Relaxed point defects in Zn3MoN4 (Pmn21)

Each is one defect in a periodic cell, named by the atoms that it adds and removes. Nearby atoms may have rearranged, and its site needn't be the most stable one. Unless it was free, the lattice is the bulk crystal's, which may come from another functional.

One interstitial Zn atom (Mo8N32Zn25, charge +1, atomic moments summing to 0.9 μB), loosely relaxed in r2SCAN:
65
Lattice="6.499 5.6222 -5.2965 6.499 -5.6222 -5.2965 -6.499 5.6222 -5.2965" pbc="T T T"
Mo 6.489 4.668 -13.274
N 4.946 3.771 -12.697
N 8.013 3.809 -12.627
N 3.236 6.58 -12.446
Mo 3.234 0.806 -10.711
Zn 1.465 3.796 -10.735
Zn 5.009 3.792 -10.731
Zn -0.004 0.963 -10.578
Zn 6.471 0.965 -10.58
Mo 9.736 1.005 -10.557
Zn 8.131 3.764 -10.601
Zn -0.001 6.558 -10.562
Mo 3.238 6.563 -10.594
Zn 1.608 9.34 -10.611
N 1.748 1.848 -9.973
N 4.717 1.852 -9.97
N 8.185 1.853 -9.955
N 3.24 4.789 -10.004
N 1.708 7.438 -9.966
N -0.024 4.668 -9.782
N 6.505 4.664 -9.784
N 0.012 10.305 -9.826
Zn 3.223 2.991 -9.116
Mo 6.482 -0.954 -7.979
Zn 3.238 -0.947 -7.954
Zn 9.736 -0.932 -7.963
Zn -1.632 7.475 -7.985
Zn 1.578 7.522 -7.951
Zn -1.642 1.871 -7.937
Zn 8.112 1.868 -7.938
Mo -0.021 4.685 -7.924
Mo 6.496 4.683 -7.926
Zn 1.503 1.804 -7.816
Zn 4.967 1.803 -7.829
Zn 3.244 4.867 -7.659
N 8.027 -1.85 -7.403
N 4.962 -1.815 -7.328
N -0.069 0.778 -7.296
N 6.538 0.777 -7.297
N -1.541 3.779 -7.33
N 1.534 3.798 -7.318
N 4.945 3.794 -7.316
N 8.015 3.776 -7.332
N -0.018 6.445 -7.312
N -3.261 6.538 -7.254
N 3.237 0.945 -7.155
N 3.239 6.724 -7.119
Zn 4.848 -1.851 -5.301
Zn -0.017 0.933 -5.264
Mo 3.237 0.948 -5.299
Zn -1.643 3.718 -5.313
Zn 1.613 3.766 -5.275
Zn 4.863 3.761 -5.274
N 4.786 -3.765 -4.659
N 3.237 -0.809 -4.689
N -1.729 1.815 -4.672
N 1.695 1.84 -4.708
N 4.781 1.836 -4.708
N -3.267 4.735 -4.679
N 3.239 4.848 -4.703
N -0.041 4.683 -4.532
Zn 3.236 -0.989 -2.678
Zn -1.597 1.898 -2.655
Zn 1.611 1.854 -2.688
N -0.003 0.821 -2.015

One interstitial Mo atom (Mo9N32Zn24, charge +6), loosely relaxed in r2SCAN:
65
Lattice="6.499 5.6222 -5.2965 6.499 -5.6222 -5.2965 -6.499 5.6222 -5.2965" pbc="T T T"
Mo 6.497 4.719 -13.345
N 5.004 3.88 -12.677
N 7.991 3.881 -12.679
N 3.148 6.521 -12.376
Zn 1.706 3.925 -10.772
Zn 4.845 3.746 -10.666
Zn 8.15 3.747 -10.667
Zn 1.688 9.296 -10.665
Mo 3.228 0.954 -10.641
Zn 6.497 1.037 -10.552
Mo 9.764 0.953 -10.643
Mo 3.184 6.523 -10.524
N 1.489 1.797 -10.136
N 4.72 1.829 -10.01
N 8.274 1.83 -10.01
N 6.497 4.562 -9.916
N 3.243 4.765 -9.934
N 1.688 7.427 -9.919
N -0.001 10.117 -9.865
N -0.002 4.264 -9.66
Mo -0.003 2.314 -9.236
Mo 6.497 4.545 -8.065
Zn 3.226 -0.905 -7.988
Mo 6.498 -0.919 -7.967
Zn 9.77 -0.906 -7.989
Zn 4.863 1.838 -7.992
Zn 8.132 1.838 -7.993
Zn 3.27 4.656 -7.932
Zn -1.617 7.563 -7.92
Zn 1.615 7.563 -7.921
Mo -0.004 4.787 -7.772
N -0.002 1.077 -7.689
N 4.942 -1.825 -7.409
N 8.055 -1.826 -7.409
N 4.964 3.742 -7.372
N 8.03 3.742 -7.372
N 6.497 0.808 -7.318
N -1.516 3.861 -7.251
N 1.511 3.861 -7.252
N -0.001 6.545 -7.287
N -3.228 6.575 -7.168
N 3.228 6.576 -7.169
N 3.348 0.899 -7.079
Zn -1.693 1.913 -7.053
Zn 1.69 1.913 -7.058
Zn 4.79 -1.698 -5.475
Zn 6.498 1.197 -5.398
Zn 4.81 3.674 -5.367
Mo 3.315 0.899 -5.225
Zn 1.639 3.849 -5.144
Zn -1.641 3.851 -5.144
N 5.006 -3.828 -4.842
Zn -0.001 0.919 -4.826
N -1.729 1.863 -4.772
N 1.729 1.861 -4.771
N -3.307 4.859 -4.715
N 3.304 4.858 -4.715
N 3.252 -0.86 -4.638
N 4.81 1.805 -4.623
N -0.001 4.763 -4.516
Zn -1.651 1.9 -2.678
Zn 1.651 1.899 -2.677
Zn 3.226 -0.966 -2.635
N -0.001 0.764 -2.314
Zn -0.002 0.435 -0.437

One interstitial Mo atom (Mo9N32Zn24, charge +5, atomic moments summing to 0.9 μB), loosely relaxed in r2SCAN:
65
Lattice="6.499 5.6222 -5.2965 6.499 -5.6222 -5.2965 -6.499 5.6222 -5.2965" pbc="T T T"
Mo 6.497 4.719 -13.342
N 5.001 3.875 -12.677
N 7.994 3.875 -12.679
N 3.145 6.529 -12.38
Zn 1.719 3.89 -10.761
Zn 4.847 3.741 -10.662
Zn 8.148 3.742 -10.663
Zn 1.678 9.304 -10.663
Mo 3.233 0.953 -10.641
Zn 6.497 1.026 -10.58
Mo 9.761 0.953 -10.641
Mo 3.181 6.526 -10.527
N 1.545 1.786 -10.147
N 4.738 1.833 -10.014
N 8.257 1.834 -10.014
N 6.498 4.572 -9.919
N 3.246 4.769 -9.936
N 1.684 7.432 -9.926
N -0.001 10.134 -9.864
N -0.002 4.27 -9.674
Mo -0.002 2.307 -9.242
Mo 6.497 4.558 -8.066
Zn 3.224 -0.904 -7.985
Mo 6.497 -0.92 -7.96
Zn 9.772 -0.903 -7.985
Zn 4.869 1.847 -8.001
Zn 8.125 1.848 -8.002
Zn -3.268 4.669 -7.927
Zn 3.265 4.67 -7.927
Zn -1.613 7.551 -7.921
Zn 1.611 7.551 -7.922
Mo -0.002 4.735 -7.772
N -0.002 1.061 -7.675
N 4.939 -1.821 -7.404
N 8.057 -1.821 -7.405
N 4.966 3.751 -7.372
N 8.029 3.752 -7.373
N 6.497 0.811 -7.316
N -0.001 6.512 -7.327
N -1.542 3.871 -7.215
N 1.539 3.87 -7.217
N -3.23 6.583 -7.179
N 3.229 6.584 -7.18
N 3.352 0.906 -7.083
Zn -1.689 1.92 -7.069
Zn 1.688 1.919 -7.072
Zn 6.498 -5.151 -5.728
Zn 4.776 -1.733 -5.463
Zn 6.497 1.157 -5.386
Zn 4.818 3.682 -5.366
Mo 3.315 0.903 -5.229
Zn -1.65 3.857 -5.14
Zn 1.648 3.855 -5.141
N 4.952 -3.839 -4.852
Zn -0.001 0.929 -4.831
N -1.734 1.864 -4.768
N 1.731 1.864 -4.767
N -3.314 4.856 -4.705
N 3.311 4.856 -4.705
N 3.249 -0.853 -4.639
N 4.812 1.809 -4.63
N 0 4.756 -4.506
Zn -1.661 1.901 -2.669
Zn 1.66 1.9 -2.668
N -0.001 0.771 -2.32

N in place of one Zn atom (Mo8N33Zn23, charge +1), loosely relaxed in r2SCAN:
64
Lattice="6.499 5.6222 -5.2965 6.499 -5.6222 -5.2965 -6.499 5.6222 -5.2965" pbc="T T T"
Mo 6.484 4.625 -13.219
Zn 3.239 4.669 -13.213
N 4.926 3.781 -12.606
N 8.042 3.762 -12.608
N 3.239 6.58 -12.489
Zn 6.484 0.928 -10.618
Mo 9.705 0.917 -10.603
Mo 3.268 0.976 -10.581
Zn 4.847 3.727 -10.585
Zn 1.644 3.769 -10.61
Zn 8.118 3.754 -10.612
Zn 0.002 6.601 -10.583
Mo 3.229 6.583 -10.603
Zn 1.609 9.448 -10.606
N 4.851 1.824 -9.969
N 8.253 1.812 -9.965
N 3.255 4.854 -9.966
N 1.716 7.478 -9.991
N 1.941 1.974 -9.884
N 6.49 4.609 -9.833
N 0.025 4.672 -9.805
N -0.047 10.149 -9.725
Mo 6.497 -0.954 -7.955
Zn 3.213 -0.929 -7.952
Zn 4.875 1.863 -7.959
Zn 3.236 4.63 -7.962
Mo 6.471 4.658 -7.967
Zn 1.59 7.515 -7.984
Zn 1.618 1.85 -7.939
Zn 8.094 1.886 -7.909
Mo 0.003 4.675 -7.944
Zn -1.642 7.494 -7.933
Zn -1.555 1.897 -7.503
N 4.941 -1.857 -7.342
N 8.02 -1.827 -7.331
N 0.026 0.797 -7.329
N 6.493 0.787 -7.317
N -1.556 3.828 -7.323
N 1.518 3.793 -7.312
N 4.926 3.776 -7.33
N 8.023 3.793 -7.328
N 0.01 6.428 -7.338
N -3.268 6.606 -7.156
N 3.257 0.957 -7.112
N 3.198 6.557 -7.115
Zn 4.887 -1.53 -5.409
Zn 0.017 0.882 -5.26
Mo 3.226 0.959 -5.271
Zn 1.585 3.706 -5.302
Zn 4.878 3.731 -5.333
Zn -1.67 3.81 -5.263
N 6.131 -4.404 -5.148
N 5.14 -3.91 -4.826
N 3.23 -0.831 -4.656
N 1.701 1.834 -4.655
N 4.768 1.828 -4.668
N -1.722 1.851 -4.728
N 3.225 4.833 -4.695
N -3.272 4.828 -4.649
N 0.015 4.67 -4.509
Zn -1.619 1.878 -2.706
Zn 3.214 -0.908 -2.618
Zn 1.592 1.855 -2.59
N -0.056 0.784 -2.201

N in place of one Zn atom (Mo8N33Zn23, charge +3), loosely relaxed in r2SCAN:
64
Lattice="6.499 5.6222 -5.2965 6.499 -5.6222 -5.2965 -6.499 5.6222 -5.2965" pbc="T T T"
Zn 3.238 4.659 -13.212
Mo 6.472 4.666 -13.233
N 4.933 3.712 -12.65
N 8.023 3.783 -12.602
N 3.213 6.572 -12.441
Zn 6.546 0.865 -10.605
Mo 9.689 0.959 -10.582
Zn 4.865 3.758 -10.649
Zn 8.092 3.76 -10.598
Mo 3.225 6.586 -10.599
Zn 1.613 9.373 -10.633
Mo 3.287 0.956 -10.483
Zn 1.622 3.84 -10.541
N 4.84 1.779 -9.993
N 8.173 1.846 -9.971
N 3.262 4.821 -9.959
N 1.68 7.464 -9.985
N 6.472 4.649 -9.781
N -0.093 4.676 -9.797
N 0.026 10.322 -9.826
N 1.974 2.116 -9.368
N 2.154 2.273 -8.056
Zn 3.181 -1.05 -7.996
Zn 4.995 1.931 -7.985
Mo 0.007 4.565 -7.994
Zn 3.4 4.782 -7.971
Zn 1.602 7.499 -7.965
Mo 6.48 -0.96 -7.945
Zn -1.636 1.831 -7.948
Zn 8.106 1.87 -7.942
Mo 6.517 4.683 -7.944
Zn -1.612 7.438 -7.925
N 2.963 1.403 -7.378
N 1.679 3.422 -7.437
N -1.537 3.794 -7.367
N 8.062 3.807 -7.356
N 4.912 -1.789 -7.348
N -0.149 0.694 -7.265
N 6.46 0.796 -7.321
N 4.994 3.793 -7.301
N 0.042 6.286 -7.346
N 7.991 -1.831 -7.239
N 3.217 6.585 -7.146
N -3.276 6.599 -7.028
Zn 6.199 -4.815 -5.364
Zn 4.792 -1.856 -5.337
Zn -0.05 0.91 -5.291
Mo 3.157 1.043 -5.349
Zn 6.469 0.968 -5.297
Zn -1.609 3.737 -5.319
Zn 1.68 3.704 -5.278
Zn 4.864 3.772 -5.266
N 3.207 -0.706 -4.777
N 4.716 -3.742 -4.668
N 4.698 1.826 -4.703
N -1.74 1.85 -4.688
N -3.221 4.835 -4.674
N 3.226 4.821 -4.671
N 1.697 1.815 -4.595
N 0.04 4.6 -4.517
Zn 3.234 -0.892 -2.679
Zn -1.646 1.895 -2.671
Zn 1.589 1.889 -2.543
N -0.022 0.837 -2.021

N in place of one Zn atom (Mo8N33Zn23, charge -1), loosely relaxed in r2SCAN:
64
Lattice="6.499 5.6222 -5.2965 6.499 -5.6222 -5.2965 -6.499 5.6222 -5.2965" pbc="T T T"
Mo 6.478 4.631 -13.235
Zn 3.277 4.669 -13.185
N 4.934 3.71 -12.623
N 8.038 3.764 -12.608
N 3.226 6.582 -12.436
Mo 3.243 0.948 -10.609
Zn 6.491 0.937 -10.638
Mo 9.756 0.958 -10.581
Zn 1.632 3.743 -10.627
Zn 4.865 3.74 -10.616
Zn 8.126 3.75 -10.611
Mo 3.235 6.574 -10.587
Zn 1.622 9.38 -10.561
Zn 0.016 0.933 -10.547
N 1.738 1.833 -10.159
N 4.792 1.84 -9.98
N 8.219 1.822 -9.973
N 3.227 4.803 -9.953
N 1.704 7.446 -9.975
N -0.033 4.676 -9.883
N 6.493 4.643 -9.781
N -0.009 10.299 -9.813
Mo -0.097 4.585 -8.052
Zn 3.192 -0.898 -7.951
Mo 6.484 -0.949 -7.963
Zn 4.83 1.862 -7.969
Zn 8.107 1.867 -7.954
Zn 3.461 4.779 -7.973
Zn -1.607 1.849 -7.945
Mo 6.52 4.659 -7.934
Zn -1.591 7.427 -7.949
Zn 1.588 7.467 -7.934
N 1.185 2.985 -7.792
N 4.951 -1.831 -7.358
N 8.022 -1.833 -7.366
N 6.493 0.805 -7.351
N -0.179 0.654 -7.266
N -1.591 3.773 -7.307
N 4.997 3.759 -7.297
N 8.041 3.769 -7.307
N 0.018 6.374 -7.339
N 1.68 3.984 -7.224
N -3.237 6.552 -7.187
N 3.345 0.896 -7.069
N 3.261 6.593 -7.144
Zn 4.824 -1.879 -5.346
Zn 0.011 0.936 -5.319
Mo 3.266 0.923 -5.292
Zn 6.485 0.971 -5.331
Zn 4.886 3.738 -5.264
Zn -1.651 3.764 -5.289
Zn 1.691 3.73 -5.039
N 4.784 -3.783 -4.674
N 3.236 -0.846 -4.666
N -1.731 1.826 -4.679
N 1.676 1.818 -4.693
N 4.795 1.831 -4.675
N -3.266 4.8 -4.672
N 3.278 4.832 -4.64
N 0.002 4.657 -4.529
Zn 3.223 -0.939 -2.654
Zn 1.645 1.832 -2.655
Zn -1.602 1.881 -2.658
N -0.008 0.794 -2.031

N in place of one Zn atom (Mo8N33Zn23, charge -3), loosely relaxed in r2SCAN:
64
Lattice="6.499 5.6222 -5.2965 6.499 -5.6222 -5.2965 -6.499 5.6222 -5.2965" pbc="T T T"
Zn 3.274 4.647 -13.187
Mo 6.466 4.607 -13.244
N 4.932 3.675 -12.63
N 8.037 3.754 -12.613
N 3.219 6.566 -12.431
Zn 6.491 0.912 -10.67
Mo 3.246 0.941 -10.636
Mo 9.766 0.969 -10.569
Zn 1.609 3.744 -10.557
Zn 4.864 3.734 -10.619
Zn 8.123 3.746 -10.615
Mo 3.247 6.574 -10.584
Zn 1.617 9.38 -10.575
Zn 0.004 0.936 -10.548
N 1.744 1.804 -10.22
N 4.793 1.842 -9.984
N 8.213 1.829 -9.962
N 3.257 4.813 -9.972
N 1.719 7.454 -9.968
N -0.033 4.695 -9.918
N 6.494 4.66 -9.801
N -0.021 10.293 -9.828
Zn 3.194 -0.912 -7.954
Zn 4.831 1.865 -7.975
Mo -0.004 4.444 -8.029
Mo 6.51 4.671 -7.952
Zn 3.358 4.761 -7.954
Mo 6.488 -0.941 -7.926
Zn -1.606 1.865 -7.921
Zn 8.104 1.861 -7.949
Zn -1.536 7.368 -7.949
Zn 1.587 7.424 -7.904
N 1.1 3.005 -7.806
N 4.945 -1.825 -7.337
N 8.033 -1.835 -7.344
N -0.223 0.608 -7.263
N 6.493 0.824 -7.331
N -1.643 3.759 -7.302
N 4.997 3.774 -7.323
N 8.022 3.769 -7.318
N 0.043 6.35 -7.337
N -3.238 6.557 -7.217
N 3.358 0.882 -7.075
N 1.759 4.057 -7.113
N 3.317 6.632 -7.125
Zn 4.844 -1.851 -5.312
Mo 3.259 0.939 -5.3
Zn 6.483 0.948 -5.283
Zn 0.029 0.971 -5.34
Zn -1.652 3.766 -5.311
Zn 4.857 3.751 -5.299
Zn 1.658 3.769 -5.185
N 4.794 -3.767 -4.652
N 3.214 -0.829 -4.67
N -1.714 1.834 -4.677
N 1.682 1.848 -4.694
N 4.782 1.855 -4.684
N -3.275 4.797 -4.673
N 3.298 4.855 -4.615
N -0.026 4.663 -4.471
Zn 3.238 -0.948 -2.656
Zn -1.58 1.896 -2.661
Zn 1.646 1.857 -2.664
N 0.001 0.802 -2.032

N in place of one Zn atom (Mo8N33Zn23, charge +2, atomic moments summing to 0.8 μB), loosely relaxed in r2SCAN:
64
Lattice="6.499 5.6222 -5.2965 6.499 -5.6222 -5.2965 -6.499 5.6222 -5.2965" pbc="T T T"
Zn 3.238 4.657 -13.216
Mo 6.463 4.655 -13.231
N 4.928 3.701 -12.644
N 8.019 3.776 -12.599
N 3.214 6.573 -12.445
Zn 6.55 0.875 -10.61
Mo 9.71 0.954 -10.585
Zn 4.874 3.755 -10.636
Zn 8.099 3.762 -10.595
Mo 3.229 6.588 -10.6
Zn 1.62 9.378 -10.621
Mo 3.289 0.978 -10.481
Zn 1.64 3.806 -10.539
N 4.861 1.787 -9.987
N 8.191 1.844 -9.972
N 3.27 4.83 -9.967
N 1.681 7.46 -9.985
N -0.074 4.664 -9.804
N 6.48 4.659 -9.773
N 0.018 10.31 -9.821
N 1.956 2.06 -9.419
N 2.097 2.224 -8.06
Zn 3.168 -1.002 -7.982
Zn 4.945 1.923 -7.971
Mo 0.021 4.555 -7.994
Zn 3.345 4.746 -7.962
Zn 1.605 7.493 -7.963
Mo 6.476 -0.953 -7.947
Zn -1.631 1.843 -7.942
Zn 8.104 1.875 -7.943
Mo 6.514 4.693 -7.932
Zn -1.613 7.426 -7.946
N 1.676 3.446 -7.47
N 4.907 -1.781 -7.35
N 2.967 1.38 -7.357
N -1.543 3.796 -7.367
N 8.061 3.811 -7.351
N -0.164 0.681 -7.26
N 6.457 0.805 -7.329
N 4.991 3.804 -7.305
N 0.049 6.286 -7.349
N 7.988 -1.825 -7.244
N 3.225 6.58 -7.146
N -3.284 6.615 -7.034
Mo 3.145 1.043 -5.371
Zn 6.289 -4.776 -5.306
Zn 4.793 -1.855 -5.332
Zn -0.049 0.916 -5.291
Zn 6.464 0.966 -5.297
Zn 1.67 3.71 -5.31
Zn -1.623 3.752 -5.318
Zn 4.867 3.761 -5.271
N 3.21 -0.712 -4.779
N 4.734 -3.748 -4.668
N 4.706 1.82 -4.709
N -1.737 1.857 -4.683
N -3.227 4.842 -4.664
N 3.226 4.816 -4.674
N 1.695 1.825 -4.605
N 0.04 4.605 -4.519
Zn 3.238 -0.877 -2.68
Zn -1.643 1.893 -2.662
Zn 1.589 1.896 -2.557
N -0.017 0.844 -1.995

N in place of one Zn atom (Mo8N33Zn23, charge -2, atomic moments summing to 0.7 μB), loosely relaxed in r2SCAN:
64
Lattice="6.499 5.6222 -5.2965 6.499 -5.6222 -5.2965 -6.499 5.6222 -5.2965" pbc="T T T"
Mo 6.467 4.615 -13.238
Zn 3.273 4.654 -13.194
N 4.93 3.684 -12.627
N 8.037 3.756 -12.608
N 3.228 6.574 -12.434
Mo 3.246 0.942 -10.629
Zn 6.499 0.933 -10.638
Mo 9.767 0.965 -10.574
Zn 1.638 3.745 -10.591
Zn 4.865 3.739 -10.616
Zn 8.127 3.752 -10.61
Mo 3.247 6.575 -10.586
Zn 1.617 9.379 -10.567
Zn 0.012 0.931 -10.549
N 1.745 1.816 -10.211
N 4.793 1.842 -9.988
N 8.224 1.831 -9.964
N 3.249 4.814 -9.96
N 1.716 7.448 -9.964
N -0.023 4.686 -9.887
N 6.496 4.653 -9.789
N -0.019 10.293 -9.821
Zn 3.194 -0.912 -7.954
Zn 4.833 1.861 -7.977
Mo -0.062 4.545 -8.037
Zn 3.368 4.756 -7.951
Zn -1.568 7.392 -7.95
Mo 6.49 -0.945 -7.943
Zn -1.597 1.854 -7.935
Zn 8.108 1.861 -7.949
Mo 6.507 4.663 -7.942
Zn 1.592 7.446 -7.912
N 1.113 2.976 -7.803
N 4.952 -1.829 -7.345
N 8.028 -1.836 -7.348
N -0.213 0.617 -7.254
N 6.496 0.814 -7.338
N -1.606 3.773 -7.3
N 4.982 3.769 -7.319
N 8.026 3.766 -7.31
N 0.029 6.367 -7.326
N 1.684 4.042 -7.166
N -3.24 6.545 -7.212
N 3.365 0.879 -7.07
N 3.292 6.616 -7.13
Zn 4.837 -1.861 -5.329
Mo 3.266 0.932 -5.297
Zn 0.027 0.957 -5.323
Zn 6.495 0.961 -5.311
Zn 4.866 3.744 -5.29
Zn -1.65 3.767 -5.293
Zn 1.67 3.761 -5.169
N 4.796 -3.771 -4.66
N 3.229 -0.837 -4.663
N -1.718 1.833 -4.676
N 1.686 1.845 -4.701
N 4.798 1.839 -4.682
N -3.271 4.797 -4.675
N 3.285 4.844 -4.63
N -0.01 4.664 -4.495
Zn 3.224 -0.955 -2.652
Zn 1.643 1.846 -2.669
Zn -1.588 1.887 -2.658
N -0.003 0.795 -2.031

N in place of one Mo atom (Mo7N33Zn24, charge +1, atomic moments summing to 1.5 μB), loosely relaxed in r2SCAN:
64
Lattice="6.499 5.6222 -5.2965 6.499 -5.6222 -5.2965 -6.499 5.6222 -5.2965" pbc="T T T"
Mo 6.481 4.636 -13.257
Zn 3.24 4.729 -13.202
N 7.993 3.693 -12.663
N 4.945 3.757 -12.632
N 3.303 6.668 -12.487
Zn 6.455 0.815 -10.669
Mo 3.23 0.958 -10.585
Mo 9.72 0.959 -10.609
Zn 4.852 3.746 -10.594
Zn 8.099 3.724 -10.628
Mo 3.271 6.624 -10.628
Zn 1.637 9.379 -10.612
Zn -0.005 6.559 -10.509
Zn 1.607 3.793 -10.433
N 1.677 1.846 -9.961
N 4.787 1.81 -9.992
N 8.145 1.796 -10.024
N 3.248 4.861 -9.987
N 1.724 7.463 -10.007
N 6.488 4.664 -9.822
N -0.003 10.274 -9.81
N -0.173 4.766 -9.419
N -0.489 4.947 -8.107
Zn 8.105 1.865 -7.973
Zn -1.526 2.003 -7.995
Zn 3.308 4.711 -7.951
Mo 6.519 4.671 -7.966
Zn 1.53 7.335 -7.992
Zn -1.686 7.496 -7.97
Zn 3.229 -1.009 -7.945
Mo 6.499 -0.951 -7.883
Zn 1.572 1.814 -7.938
Zn 4.889 1.845 -7.943
N -1.319 4.043 -7.472
N -0.117 6.094 -7.461
N 8.067 3.792 -7.35
N 4.966 -1.828 -7.258
N -0.026 0.78 -7.338
N 6.504 0.799 -7.257
N 5.017 3.769 -7.338
N 8.025 -1.804 -7.211
N 3.249 0.906 -7.154
N 1.933 3.56 -7.206
N 3.226 6.585 -7.171
N -3.275 6.592 -7.149
Zn -1.553 3.851 -5.398
Zn 6.467 -4.693 -5.314
Zn -0.015 0.942 -5.296
Mo 3.237 0.93 -5.301
Zn 1.637 3.749 -5.254
Zn 4.855 3.753 -5.314
Zn 4.869 -1.858 -5.216
N 4.759 -3.788 -4.698
N 3.215 -0.819 -4.681
N 1.699 1.822 -4.664
N 4.759 1.834 -4.684
N -1.708 1.92 -4.724
N -3.229 4.819 -4.696
N 3.25 4.83 -4.661
N 0.042 4.633 -4.45
Zn 3.224 -0.897 -2.661
Zn -1.639 1.897 -2.674
Zn 1.581 1.908 -2.614
N -0.027 0.808 -2.046

N in place of one Mo atom (Mo7N33Zn24, charge +3), loosely relaxed in r2SCAN:
64
Lattice="6.499 5.6222 -5.2965 6.499 -5.6222 -5.2965 -6.499 5.6222 -5.2965" pbc="T T T"
Mo 6.488 4.635 -13.258
Zn 3.24 4.731 -13.183
N 8.012 3.694 -12.665
N 4.951 3.762 -12.632
N 3.299 6.669 -12.475
Zn 6.474 0.824 -10.633
Mo 3.237 0.963 -10.596
Mo 9.724 0.958 -10.603
Zn 4.856 3.747 -10.595
Zn 8.108 3.734 -10.628
Mo 3.266 6.621 -10.61
Zn 1.637 9.379 -10.608
Zn -0.023 6.57 -10.523
Zn 1.611 3.784 -10.416
N 1.683 1.834 -9.978
N 4.799 1.811 -10
N 8.155 1.814 -10.024
N 3.252 4.854 -9.979
N 1.703 7.459 -10.007
N 6.494 4.674 -9.823
N -0.007 10.274 -9.811
N -0.168 4.755 -9.405
N -0.493 4.935 -8.102
Zn 3.226 -1.002 -7.962
Zn 4.902 1.837 -7.95
Zn 8.107 1.864 -7.973
Zn -1.517 1.977 -7.996
Mo 6.519 4.673 -7.966
Zn 1.555 7.356 -7.986
Zn -1.69 7.506 -7.971
Mo 6.499 -0.959 -7.879
Zn 1.581 1.825 -7.948
Zn 3.293 4.653 -7.936
N -1.332 4.047 -7.482
N -0.112 6.075 -7.469
N 8.066 3.797 -7.358
N 4.95 -1.831 -7.27
N -0.018 0.781 -7.342
N 6.51 0.797 -7.262
N 5.016 3.756 -7.33
N 8.019 -1.801 -7.207
N 3.252 0.92 -7.179
N 1.954 3.531 -7.184
N 3.223 6.544 -7.176
N -3.27 6.596 -7.161
Zn -1.56 3.848 -5.379
Zn 6.47 -4.695 -5.307
Zn -0.02 0.943 -5.301
Mo 3.216 0.969 -5.302
Zn 1.619 3.759 -5.304
Zn 4.848 3.766 -5.298
Zn 4.844 -1.859 -5.233
N 4.766 -3.776 -4.703
N 3.23 -0.785 -4.684
N 4.756 1.835 -4.69
N -1.712 1.917 -4.725
N -3.231 4.816 -4.713
N 1.678 1.822 -4.645
N 3.243 4.844 -4.649
N 0.058 4.626 -4.454
Zn 3.222 -0.885 -2.663
Zn -1.648 1.89 -2.667
Zn 1.572 1.909 -2.6
N -0.038 0.808 -2.046

N in place of one Mo atom (Mo7N33Zn24, charge +2, atomic moments summing to 0.7 μB), loosely relaxed in r2SCAN:
64
Lattice="6.499 5.6222 -5.2965 6.499 -5.6222 -5.2965 -6.499 5.6222 -5.2965" pbc="T T T"
Mo 6.484 4.633 -13.253
Zn 3.241 4.729 -13.204
N 8 3.698 -12.657
N 4.947 3.756 -12.634
N 3.289 6.663 -12.472
Zn 6.472 0.828 -10.628
Mo 3.23 0.958 -10.588
Mo 9.727 0.96 -10.605
Zn 4.86 3.748 -10.598
Zn 8.103 3.731 -10.624
Mo 3.265 6.619 -10.616
Zn 1.633 9.378 -10.614
Zn 1.645 3.76 -10.466
Zn -0.011 6.579 -10.546
N 1.679 1.838 -9.956
N 4.794 1.807 -10.006
N 8.157 1.801 -10.024
N 3.246 4.852 -9.979
N 1.705 7.455 -10.002
N 6.49 4.665 -9.822
N -0.003 10.272 -9.804
N -0.158 4.751 -9.372
N -0.494 4.937 -8.095
Zn 3.225 -0.987 -7.954
Zn -1.538 1.95 -7.987
Zn 4.885 1.859 -7.954
Zn 8.107 1.873 -7.971
Mo 6.511 4.671 -7.964
Zn 1.572 7.38 -7.992
Zn -1.715 7.504 -7.98
Mo 6.498 -0.952 -7.891
Zn 1.562 1.805 -7.94
Zn 3.308 4.729 -7.95
N -1.314 4.055 -7.48
N -0.117 6.069 -7.482
N 4.962 -1.819 -7.267
N -0.025 0.78 -7.33
N 6.501 0.801 -7.275
N 5.005 3.776 -7.342
N 8.062 3.795 -7.348
N 8.024 -1.805 -7.219
N 3.249 0.922 -7.152
N 1.916 3.567 -7.212
N -3.281 6.594 -7.152
N 3.226 6.592 -7.164
Zn -1.554 3.833 -5.361
Zn 6.469 -4.703 -5.315
Zn -0.017 0.938 -5.294
Mo 3.236 0.942 -5.304
Zn 4.865 3.754 -5.319
Zn 4.844 -1.874 -5.243
Zn 1.65 3.744 -5.221
N 4.766 -3.78 -4.689
N 3.233 -0.817 -4.681
N 1.699 1.827 -4.669
N 4.77 1.823 -4.689
N -1.711 1.91 -4.719
N -3.227 4.815 -4.709
N 3.254 4.829 -4.665
N 0.043 4.635 -4.463
Zn 3.206 -0.888 -2.661
Zn -1.64 1.902 -2.669
Zn 1.572 1.902 -2.615
N -0.033 0.81 -2.046
